Relaxed structures from a DFT study of the C2/m CuAl(010) / 7.4 F atoms per nm² / C2/m CuAl(010) junction

They can include metastable forms and reference structures, such as a clean host or a free molecule. Learned potentials proposed many of the starting structures, and made any amorphous part.

One of the parted halves (Al25Cu23F3), relaxed in r2SCAN with the first 20 atoms held:
51
Lattice="6.8542 0 0 0.0055 9.823 0 0 0 34" pbc="T T F"
Cu 1.135 1.023 22.915
Al 5.539 1.485 22.915
Cu 3.323 2.488 22.915
Al 0.827 3.663 22.915
Al 3.446 4.866 22.915
Al 6.065 6.07 22.915
Cu 3.568 7.245 22.915
Al 1.352 8.247 22.915
Cu 5.756 8.709 22.915
Cu 3.448 9.778 22.915
Al 2.635 1.158 24.948
Cu 0.138 2.333 24.948
Al 4.776 3.336 24.948
Cu 2.326 3.798 24.948
Cu 0.018 4.866 24.948
Cu 4.565 5.935 24.948
Al 2.115 6.397 24.948
Cu 6.753 7.399 24.948
Al 4.256 8.574 24.948
Al 0.021 9.778 24.948
F 2.331 5.505 15.728
F 3.762 7.845 15.654
F 1.185 7.977 16.002
Al 4.76 2.085 16.145
Al 2.53 6.936 16.623
Al 2.445 1.183 16.733
Al 4.522 9.16 16.681
Al 0.234 9.455 16.726
Cu 0.235 2.164 16.843
Cu 2.698 3.603 16.774
Cu 5.406 3.78 17.794
Al 0.896 3.693 18.699
Cu 5.835 8.612 18.732
Al 3.424 4.935 18.769
Al 5.944 6.048 18.775
Cu 3.6 7.301 18.775
Cu 3.488 9.805 18.812
Cu 1.144 0.918 18.882
Al 5.588 1.445 18.883
Cu 3.339 2.474 18.87
Al 1.429 8.265 19.139
Al 4.784 3.363 20.824
Cu 2.312 3.799 20.839
Al 2.626 1.152 20.879
Cu 0.175 2.349 20.85
Cu 0.02 4.867 20.86
Cu 4.544 5.946 20.874
Cu 6.725 7.369 20.866
Al 4.272 8.559 20.856
Al 6.836 9.782 20.913
Al 2.114 6.361 20.955

One of the parted halves (Al29Cu28F5), relaxed in r2SCAN with the first 20 atoms held:
62
Lattice="6.8542 0 0 0.0055 9.823 0 0 0 34" pbc="T T F"
Cu 3.427 0 6.5
Cu 1.119 1.068 6.5
Al 5.524 1.531 6.5
Cu 3.307 2.533 6.5
Al 0.811 3.708 6.5
Al 3.43 4.912 6.5
Al 6.049 6.115 6.5
Cu 3.552 7.29 6.5
Al 1.336 8.292 6.5
Cu 5.74 8.755 6.5
Al 0 0 8.533
Al 2.619 1.204 8.533
Cu 0.123 2.378 8.533
Al 4.76 3.381 8.533
Cu 2.31 3.843 8.533
Cu 0.003 4.912 8.533
Cu 4.549 5.98 8.533
Al 2.099 6.442 8.533
Cu 6.737 7.445 8.533
Al 4.241 8.619 8.533
Cu 3.429 0.001 10.56
Cu 1.118 1.076 10.566
Al 5.523 1.564 10.588
Cu 3.294 2.527 10.59
Al 0.831 3.703 10.583
Al 3.439 4.897 10.576
Al 6.034 6.104 10.57
Cu 3.559 7.287 10.564
Al 1.339 8.294 10.578
Cu 5.735 8.76 10.553
Al 6.799 0.018 12.564
Al 2.622 1.172 12.591
Cu 2.301 3.816 12.645
Cu 6.853 4.914 12.635
Cu 4.527 5.99 12.586
Al 2.118 6.351 12.604
Cu 6.719 7.414 12.579
Al 4.263 8.619 12.599
Cu 0.135 2.404 12.663
Al 4.753 3.451 12.778
Al 1.437 8.332 14.26
Cu 1.173 0.969 14.59
Cu 3.296 2.512 14.648
Cu 3.583 7.352 14.628
Cu 3.486 0.011 14.665
Al 5.567 1.435 14.667
Cu 3.389 4.995 14.724
Al 5.811 6.039 14.695
Cu 5.843 8.644 14.708
Al 0.859 3.885 14.763
Al 5.062 3.653 16.161
Cu 0.271 2.245 16.549
Al 0.396 9.446 16.642
Cu 2.491 3.753 16.671
Al 2.467 6.674 16.698
Al 2.546 1.397 16.776
Al 4.487 8.825 16.756
F 1.342 8.016 17.322
F 3.551 0.227 17.738
F 3.814 7.451 17.675
F 2.008 5.476 17.817
F 5.913 9.095 17.827

One of the parted halves (Al20Cu21), relaxed in r2SCAN with the first 20 atoms held:
41
Lattice="6.8542 0 0 0.0055 9.823 0 0 0 34" pbc="T T F"
Cu 1.135 1.023 22.915
Al 5.539 1.485 22.915
Cu 3.323 2.488 22.915
Al 0.827 3.663 22.915
Al 3.446 4.866 22.915
Al 6.065 6.07 22.915
Cu 3.568 7.245 22.915
Al 1.352 8.247 22.915
Cu 5.756 8.709 22.915
Cu 3.448 9.778 22.915
Al 2.635 1.158 24.948
Cu 0.138 2.333 24.948
Al 4.776 3.336 24.948
Cu 2.326 3.798 24.948
Cu 0.018 4.866 24.948
Cu 4.565 5.935 24.948
Al 2.115 6.397 24.948
Cu 6.753 7.399 24.948
Al 4.256 8.574 24.948
Al 0.021 9.778 24.948
Al 1.07 3.504 18.705
Cu 5.569 3.832 18.731
Al 3.382 4.941 18.709
Al 5.992 6.245 18.72
Cu 1.155 0.948 18.84
Al 5.543 1.376 18.806
Al 1.399 8.246 18.844
Cu 5.822 8.729 18.832
Cu 3.472 9.779 18.846
Cu 3.355 2.5 18.861
Cu 3.654 7.313 18.902
Al 2.608 1.184 20.848
Cu 0.021 4.865 20.778
Al 2.143 6.383 20.825
Cu 0.139 2.356 20.876
Cu 2.299 3.813 20.91
Cu 4.596 5.935 20.902
Cu 6.768 7.377 20.898
Al 4.31 8.592 20.874
Al 0.047 9.778 20.869
Al 4.74 3.328 20.981

One of the parted halves (Al29Cu28F4), relaxed in r2SCAN with the first 20 atoms held:
61
Lattice="6.8542 0 0 0.0055 9.823 0 0 0 34" pbc="T T F"
Cu 3.427 0 6.5
Cu 1.119 1.068 6.5
Al 5.524 1.531 6.5
Cu 3.307 2.533 6.5
Al 0.811 3.708 6.5
Al 3.43 4.912 6.5
Al 6.049 6.115 6.5
Cu 3.552 7.29 6.5
Al 1.336 8.292 6.5
Cu 5.74 8.755 6.5
Al 0 0 8.533
Al 2.619 1.204 8.533
Cu 0.123 2.378 8.533
Al 4.76 3.381 8.533
Cu 2.31 3.843 8.533
Cu 0.003 4.912 8.533
Cu 4.549 5.98 8.533
Al 2.099 6.442 8.533
Cu 6.737 7.445 8.533
Al 4.241 8.619 8.533
Cu 5.739 8.755 10.548
Cu 3.429 0.006 10.556
Cu 1.112 1.075 10.57
Al 5.522 1.563 10.58
Cu 3.292 2.526 10.588
Al 0.827 3.702 10.589
Al 3.437 4.894 10.579
Al 6.043 6.1 10.57
Cu 3.559 7.285 10.559
Al 1.341 8.295 10.584
Al 6.794 0.026 12.574
Al 2.595 1.163 12.592
Cu 4.539 5.999 12.57
Al 2.121 6.348 12.619
Cu 6.723 7.416 12.583
Al 4.275 8.631 12.572
Cu 0.126 2.405 12.672
Cu 2.281 3.809 12.657
Cu 6.848 4.911 12.655
Al 4.741 3.431 12.762
Al 1.452 8.351 14.254
Cu 3.498 0.015 14.624
Cu 1.168 0.979 14.644
Cu 3.269 2.502 14.634
Cu 3.606 7.366 14.584
Al 5.559 1.459 14.688
Cu 3.437 4.973 14.673
Al 5.803 6.031 14.704
Cu 5.84 8.657 14.691
Al 0.812 3.877 14.805
Al 4.944 3.61 16.265
Cu 0.223 2.258 16.593
Al 2.452 6.466 16.596
Cu 2.439 3.94 16.658
Al 4.434 8.723 16.722
Al 0.398 9.364 16.651
Al 2.523 1.507 16.815
F 1.293 7.834 17.267
F 3.513 0.186 17.64
F 3.734 7.353 17.639
F 5.872 8.985 17.793

One of the parted halves (Al20Cu21F), relaxed in r2SCAN with the first 20 atoms held:
42
Lattice="6.8542 0 0 0.0055 9.823 0 0 0 34" pbc="T T F"
Cu 1.135 1.023 22.915
Al 5.539 1.485 22.915
Cu 3.323 2.488 22.915
Al 0.827 3.663 22.915
Al 3.446 4.866 22.915
Al 6.065 6.07 22.915
Cu 3.568 7.245 22.915
Al 1.352 8.247 22.915
Cu 5.756 8.709 22.915
Cu 3.448 9.778 22.915
Al 2.635 1.158 24.948
Cu 0.138 2.333 24.948
Al 4.776 3.336 24.948
Cu 2.326 3.798 24.948
Cu 0.018 4.866 24.948
Cu 4.565 5.935 24.948
Al 2.115 6.397 24.948
Cu 6.753 7.399 24.948
Al 4.256 8.574 24.948
Al 0.021 9.778 24.948
F 0.532 6.944 17.613
Al 1.069 3.437 18.715
Cu 5.578 3.845 18.748
Al 3.394 4.944 18.7
Al 6.04 6.235 18.667
Al 1.421 8.161 18.742
Cu 1.125 0.867 18.835
Al 5.541 1.406 18.811
Cu 3.433 9.775 18.84
Cu 3.36 2.506 18.855
Cu 3.733 7.311 18.92
Cu 5.747 8.823 18.965
Al 2.594 1.211 20.838
Cu 0.044 4.869 20.754
Al 2.155 6.396 20.814
Cu 6.757 7.373 20.841
Cu 0.144 2.352 20.886
Cu 2.31 3.821 20.908
Cu 4.602 5.913 20.916
Al 4.265 8.609 20.913
Al 0.057 9.774 20.896
Al 4.748 3.329 20.989
